Relaxed surfaces of Li2HfI6 (R-3)

Miller indices refer to the conventional cell with roughly a = 7.2 Å, c = 19.6 Å. A slab's termination, or an adsorbate's site, needn't be the most stable one. Unless it was free, the lattice is the bulk crystal's, which may come from another functional.

A (0001) slab (2 Hf, 12 I and 4 Li atoms), relaxed in r2SCAN+rVV10:
18
Lattice="7.0387 0 0 -3.5193 6.0957 0 0 0 24.9254" pbc="T T F"
I 1.141 1.979 7.326
I -2.376 4.118 7.326
I 1.235 6.094 7.326
Hf 0 0 9.018
Li 3.519 2.032 9.009
Li 0 4.064 9.02
I 2.287 0.004 10.703
I 5.891 1.978 10.703
I 2.38 4.113 10.703
I 1.147 2.086 14.222
I -2.287 4.059 14.222
I 1.139 6.046 14.222
Li 0 0 15.906
Li 3.519 2.032 15.916
Hf 0 4.064 15.907
I -1.141 2.085 17.599
I 2.285 4.065 17.599
I -1.144 6.041 17.599

A (10-17) slab (5 Hf, 30 I and 10 Li atoms), relaxed in r2SCAN+rVV10:
45
Lattice="7.0387 0 0 -3.5193 15.6862 0 0 0 29.955" pbc="T T F"
I 2.194 14.292 7.295
I 2.156 0.638 7.946
I 5.824 2.348 8.894
Li -0.067 14.094 8.899
Hf 3.463 15.471 9.526
I 2.345 4.427 9.866
I -2.326 13.017 10.132
Li 3.475 1.808 10.442
I -1.257 6.208 10.732
I 1.237 14.878 11.194
Li -0.043 3.586 11.3
I 2.368 8.028 11.61
I 1.122 0.965 11.875
Hf 3.493 5.489 12.255
I -1.136 9.98 12.598
I 4.629 2.967 12.902
Li -0.006 7.349 13.152
I 2.301 11.764 13.475
I 1.204 4.766 13.762
Li 3.502 9.185 14.069
I -1.127 13.583 14.328
I 4.64 6.558 14.632
Hf 0 11.054 14.977
I 2.399 15.55 15.323
I 1.127 8.526 15.627
Li 3.537 12.924 15.886
I 2.316 1.656 16.193
I -2.301 10.344 16.48
Li 0.006 14.759 16.803
I 5.929 3.456 17.053
I 1.136 12.129 17.357
Hf 0.027 0.934 17.7
I 2.397 5.458 18.08
I -2.368 14.081 18.345
Li 3.563 2.837 18.655
I -1.237 7.231 18.761
I 4.776 0.215 19.223
Li 0.044 4.614 19.513
I 2.326 9.092 19.823
I 1.175 1.996 20.089
Hf 3.576 6.637 20.429
I 4.734 4.074 21.061
Li 0.067 8.014 21.056
I 1.363 5.785 22.009
I 4.845 7.817 22.66

A (01-15) slab (4 Hf, 24 I and 8 Li atoms), relaxed in r2SCAN+rVV10:
36
Lattice="7.0387 0 0 3.5193 12.1232 0 0 0 29.9262" pbc="T T F"
I 8.327 11.798 7.271
I 4.852 9.883 8.226
Li 0.034 0.107 8.824
I 8.23 8.338 9.411
Hf 7.065 10.966 9.658
I 2.288 1.353 9.895
I 4.663 6.417 10.679
Li 3.536 9.097 10.878
I 9.292 11.81 11.212
I 8.264 4.802 11.816
Li 7.059 7.467 11.974
I 5.898 10.137 12.155
I 4.653 3.136 12.951
Hf 3.524 5.733 13.211
I 9.419 8.319 13.474
I 1.129 1.328 14.21
Li 7.033 4.026 14.374
I 5.817 6.681 14.58
I 8.26 11.773 15.346
Li 3.525 2.305 15.552
I 2.39 5.004 15.716
I 4.658 10.136 16.452
Hf 7.034 0.598 16.715
I 5.905 3.195 16.975
I 8.18 8.317 17.771
Li 7.018 10.987 17.952
I 2.294 1.529 18.111
I 4.785 6.644 18.714
Li 3.503 9.357 19.049
I 9.415 12.038 19.247
I 8.27 4.978 20.031
Hf 7.013 7.489 20.268
I 5.848 10.116 20.516
Li 3.486 6.224 21.102
I 9.225 8.572 21.701
I 5.75 6.657 22.656

A (10-14) slab (3 Hf, 18 I and 6 Li atoms), relaxed in r2SCAN+rVV10:
27
Lattice="7.0387 0 0 0 10.4792 0 0 0 27.7646" pbc="T T F"
I 5.732 9.857 7.299
I 2.179 1.165 8.46
Li 3.473 9.24 8.798
I 1.213 7.881 9.703
I 5.851 2.571 9.826
Hf 7.004 10.41 9.759
Li 3.512 1.627 11.198
I 4.778 9.398 11.215
I 2.381 4.294 11.302
I 1.14 0.448 12.337
Li 7.016 3.12 12.485
I 5.822 5.789 12.615
I 4.648 2.117 13.869
Hf 3.519 4.728 13.882
I 2.391 7.339 13.896
I 1.216 3.666 15.15
Li 0.023 6.336 15.28
I 5.899 9.007 15.427
I 2.26 0.058 16.549
I 4.658 5.161 16.462
Li 3.526 7.829 16.567
I 1.188 6.884 17.939
Hf 0.035 9.525 18.006
I 5.826 1.575 18.061
Li 3.565 0.215 18.967
I 4.859 8.29 19.304
I 1.307 10.078 20.466

A (2-1-19) slab (6 Hf, 36 I and 12 Li atoms), relaxed in r2SCAN+rVV10:
54
Lattice="12.1914 0 0 -2.0319 12.4591 0 0 0 28.3757" pbc="T T F"
I 4.047 2.703 7.333
I 8.171 2.682 7.334
I 6.116 5.658 9.106
I 2.016 6.057 9.076
I 10.198 6.059 9.076
Hf 6.109 2.701 9.266
Li 2.356 3.333 9.401
Li 9.857 3.334 9.398
I 6.085 0 9.547
I 0.01 3.121 10.981
I 0.014 8.866 11.031
Hf 0.013 6.042 11.109
Li 4.199 5.921 11.187
Li 8.036 5.945 11.174
I 4.139 8.851 11.191
I 8.06 8.913 11.169
I 4.164 3.022 11.401
I 8.059 2.998 11.401
I 10.25 5.982 13.149
I 6.106 11.781 13.124
I 1.988 11.873 13.125
I 10.185 11.912 13.113
I 1.961 5.97 13.153
Hf 6.1 8.933 13.234
Li 2.036 8.951 13.196
Li 10.156 8.977 13.171
I 6.124 6.097 13.399
I 2.004 2.321 14.976
Hf -0.004 11.944 15.141
I 6.167 2.447 15.223
I 10.069 2.435 15.227
Li 4.06 11.925 15.18
Li 8.131 11.899 15.205
I 4.108 9.004 15.251
I 8.102 8.964 15.263
I -0.01 9.095 15.251
I 0.069 5.419 16.975
I 3.963 5.395 16.975
Li 0.092 2.472 17.201
Li 3.928 2.496 17.189
I 1.956 12.025 17.185
I 10.227 11.964 17.207
Hf 8.114 2.375 17.267
I 6.081 12.011 17.345
I 8.117 5.296 17.394
I 2.043 8.418 18.829
Li 5.771 5.084 18.975
Li 10.462 5.084 18.978
Hf 2.018 5.716 19.11
I 6.112 2.36 19.3
I 10.121 2.359 19.3
I 2.012 2.759 19.27
I -0.044 5.736 21.042
I 4.081 5.715 21.043

A (20-25) slab (5 Hf, 30 I and 10 Li atoms), relaxed in r2SCAN+rVV10:
45
Lattice="7.0387 0 0 -3.5193 16.6806 0 0 0 29.8284" pbc="T T F"
I 5.743 0.065 7.247
Li -0.037 15.797 8.552
I 2.19 1.533 8.79
I -2.294 14.259 9.12
Hf 7.019 0.024 9.771
I -1.286 10.142 9.801
I 5.864 2.579 10.451
I 1.261 15.397 10.944
Li 3.502 9.162 11.126
I 2.221 11.581 11.336
Li 3.52 1.339 11.56
I 1.215 7.674 11.697
I 2.389 3.894 12.302
Hf -0.012 10.134 12.327
I -2.372 16.602 12.395
I -1.167 12.688 12.968
Li -0.025 2.483 13.176
I 4.794 8.841 13.529
I 5.825 5.039 13.936
Li 3.538 11.489 14.165
I 4.651 1.186 14.275
Hf 3.519 3.713 14.914
I 2.359 14.04 14.87
I 1.16 10.066 14.959
I 2.388 6.239 15.553
Li -0.019 12.617 15.664
I 1.214 2.387 15.893
I -1.275 15.264 16.299
Li 0.025 4.942 16.653
I -2.352 11.418 16.861
I -1.147 7.504 17.434
I 4.65 3.531 17.526
Hf 3.531 13.972 17.501
I 2.305 16.432 18.131
Li 3.519 6.086 18.268
I 1.298 12.525 18.492
Li 0.017 14.943 18.702
I 2.258 8.709 18.885
I 1.174 4.846 19.377
I -2.234 13.964 20.027
Hf 0.02 7.401 20.057
I -1.226 9.847 20.708
I 4.849 5.893 21.038
Li 3.556 8.309 21.276
I 1.295 7.36 22.582

A (01-12) slab (3 Hf, 18 I and 6 Li atoms), relaxed in r2SCAN+rVV10:
27
Lattice="7.0387 0 0 0 7.7634 0 0 0 30.5151" pbc="T T F"
I 1.249 1.075 7.253
Li 3.505 2.195 8.445
I 5.783 3.75 8.87
I 4.795 7.591 8.952
Hf 7.031 1.39 9.769
I 1.154 6.696 10.694
I 2.22 2.836 10.784
Li 3.489 0.273 11.697
I 5.875 1.725 12.379
I 4.643 5.547 12.669
Li 0.006 7.004 13.405
I 2.359 0.639 14.388
I 1.222 4.518 14.423
Hf 3.519 5.955 15.258
I 4.68 3.507 16.127
I 5.816 7.391 16.093
Li 7.033 4.905 17.11
I 2.395 6.362 17.846
I 1.164 2.42 18.136
Li 3.55 3.873 18.818
I 4.818 1.309 19.731
I 5.884 5.214 19.821
Hf 0.008 2.755 20.746
I 1.256 0.396 21.645
I 2.244 4.318 21.563
Li 3.534 1.951 22.07
I 5.789 3.07 23.262

A (10-11) slab (3 Hf, 18 I and 6 Li atoms), relaxed in r2SCAN+rVV10:
27
Lattice="7.0387 0 0 -3.5193 6.9199 0 0 0 31.4139" pbc="T T F"
I 5.774 0.875 7.213
I -2.283 4.823 8.129
Li -0.004 6.423 8.104
I 2.234 1.693 9.14
Hf -3.513 6.908 9.583
I 1.279 5.305 10.254
I 5.896 2.149 11.094
Li 3.532 0.656 11.729
I -2.337 5.949 12.026
I 2.37 2.811 13.305
Li -0.003 1.179 13.653
I 1.139 6.55 14.246
I -1.227 3.376 15.215
Hf 3.519 1.79 15.707
I 1.227 0.203 16.199
I 2.38 3.95 17.168
Li 0.003 2.401 17.761
I 4.669 0.769 18.109
I -1.182 4.551 19.388
Li 3.507 2.924 19.685
I 1.143 1.431 20.32
I 2.241 5.195 21.16
Hf -0.006 3.591 21.831
I 4.805 1.887 22.274
Li 3.524 4.077 23.31
I -1.236 5.677 23.285
I 1.265 2.704 24.201

A (11-26) slab (5 Hf, 30 I and 10 Li atoms), relaxed in r2SCAN+rVV10:
45
Lattice="10.4792 0 0 -4.7277 11.2373 0 0 0 30.1949" pbc="T T F"
I 2.391 5.435 7.077
I 0.868 2.663 9.588
I -0.671 6.25 9.574
Hf 2.072 5.3 9.764
I -1.921 10.244 9.821
I 4.618 4.158 10.246
I 3.006 7.931 10.242
Li 0.349 8.641 10.339
Li 3.293 1.746 10.391
I 6.758 7.341 12.108
I 5.238 10.954 12.135
I 8.187 3.425 12.274
Li 0.449 2.495 12.516
Li -1.074 6.065 12.468
Hf -2.664 9.908 12.627
I 1.586 5.09 12.689
I 3.101 1.284 13.112
I -0.063 8.833 13.066
I 5.188 4.327 14.722
I 6.741 0.672 14.766
I 3.545 8.11 14.789
Hf 7.799 3.281 15.097
Li 6.227 6.992 15.062
Li 4.643 10.808 15.133
I -1.622 5.89 15.429
I -3.154 9.69 15.405
I -0.07 2.235 15.473
I 2.018 5.278 17.082
I 0.454 8.967 17.129
I 3.533 1.472 17.506
Hf 3.055 7.891 17.568
Li 6.193 0.497 17.727
Li 4.67 4.067 17.679
I 7.411 3.138 17.921
I 5.632 6.846 18.06
I 4.112 10.458 18.087
Li 1.826 4.816 19.804
I 0.501 2.405 19.949
Li 0.042 9.159 19.856
I -2.615 9.868 19.953
Hf 3.047 1.262 20.431
I 2.312 7.556 20.374
I 5.789 0.312 20.621
I 4.251 3.9 20.607
I 2.728 1.127 23.117

A (02-21) slab (4 Hf, 24 I and 8 Li atoms), relaxed in r2SCAN+rVV10:
36
Lattice="7.0387 0 0 -3.5193 13.3849 0 0 0 28.4779" pbc="T T F"
I 4.76 4.953 7.227
I 2.241 8.053 7.685
Li -0.022 6.434 7.916
I 1.279 4.446 9.287
Hf 3.501 6.214 9.424
I -1.32 7.956 9.792
I 1.224 11.225 10.389
I 2.247 0.904 10.881
Li 3.512 12.655 11.078
I 4.687 4.301 11.222
Li -0.03 5.9 11.718
I 2.339 7.509 11.713
I -2.241 10.717 12.533
Hf -0.004 12.464 12.612
I 5.756 0.781 12.973
I 1.145 3.986 13.567
Li 3.524 5.589 13.585
I -1.185 7.207 14.067
I 1.185 10.557 14.41
I 2.375 0.393 14.911
Li 3.515 12.175 14.893
I 4.802 3.598 15.505
Hf 0.004 5.3 15.866
I 2.241 7.047 15.945
I -2.339 10.255 16.765
Li 0.03 11.864 16.76
I 5.871 0.079 17.256
Li 3.527 5.109 17.4
I 1.273 3.475 17.597
I -1.224 6.539 18.089
I 1.32 9.808 18.686
Hf 3.538 11.55 19.054
I -1.279 13.318 19.191
Li 0.022 11.33 20.562
I -2.241 9.711 20.793
I 2.279 12.811 21.251

A (2-1-16) slab (5 Hf, 30 I and 10 Li atoms), relaxed in r2SCAN+rVV10:
45
Lattice="10.4792 0 0 -4.7277 11.2373 0 0 0 28.6366" pbc="T T F"
I 0.998 4.763 7.318
I -0.558 8.607 7.299
I 7.833 5.542 8.883
Hf -0.142 6.547 9.188
Li 1.737 3.231 9.491
Li -1.093 10.224 9.464
I 2.557 7.662 9.643
I 6.007 0.374 9.722
I 4.368 3.999 9.742
I 2.203 0.888 11.038
I -1.021 8.277 11.345
I 0.44 4.693 11.357
Hf 4.806 2.017 11.733
Li 3.11 5.825 11.744
Li 1.651 9.392 11.712
I 7.363 3.102 12.232
I 5.793 6.9 12.314
I 4.29 10.564 12.303
I 5.163 0.024 13.702
I 3.645 3.651 13.723
I 2.132 7.518 13.92
Li 7.873 1.096 14.315
Li 6.31 4.871 14.322
Hf 4.728 8.602 14.318
I -3.155 9.687 14.716
I 0.059 2.316 14.914
I -1.459 5.943 14.935
I 5.165 6.64 16.334
I 3.663 10.304 16.323
I 6.82 2.865 16.405
Li 0.594 0.142 16.892
Hf -1.102 3.95 16.904
Li -2.674 7.812 16.924
I 3.264 1.274 17.279
I -0.002 8.927 17.291
I 1.501 5.079 17.599
I -0.664 1.968 18.894
I -2.303 5.594 18.915
I -3.581 9.542 18.993
Li 1.967 2.736 19.146
Li 0.069 6.98 19.173
Hf -0.882 10.658 19.449
I 6.35 0.425 19.753
I 2.706 1.205 21.319
I -0.466 8.597 21.337

A (0001) slab (3 Hf, 18 I and 6 Li atoms), relaxed in r2SCAN+rVV10 with the first 9 atoms held:
27
Lattice="7.0387 0 0 -3.5193 6.0957 0 0 0 31.5403" pbc="T T F"
I 1.156 2.083 14.115
I -2.294 4.053 14.115
I 1.138 6.056 14.115
Li 0 0 15.757
Li 3.519 2.032 15.783
Hf 0 4.064 15.77
I -1.138 2.072 17.425
I 2.294 4.074 17.425
I -1.156 6.045 17.425
I 1.14 1.978 7.235
I -2.377 4.12 7.235
I 1.237 6.094 7.235
Hf 0 0 8.93
Li 3.519 2.032 8.914
Li 0 4.064 8.922
I 2.288 0.004 10.614
I 5.891 1.98 10.614
I 2.379 4.112 10.614
I 4.667 0.052 20.926
I 1.231 2.028 20.926
I 4.66 4.016 20.926
Li 0 0 22.626
Hf 3.519 2.032 22.611
Li 0 4.064 22.618
I 2.379 0.054 24.306
I 5.802 2.034 24.306
I 2.377 4.008 24.306
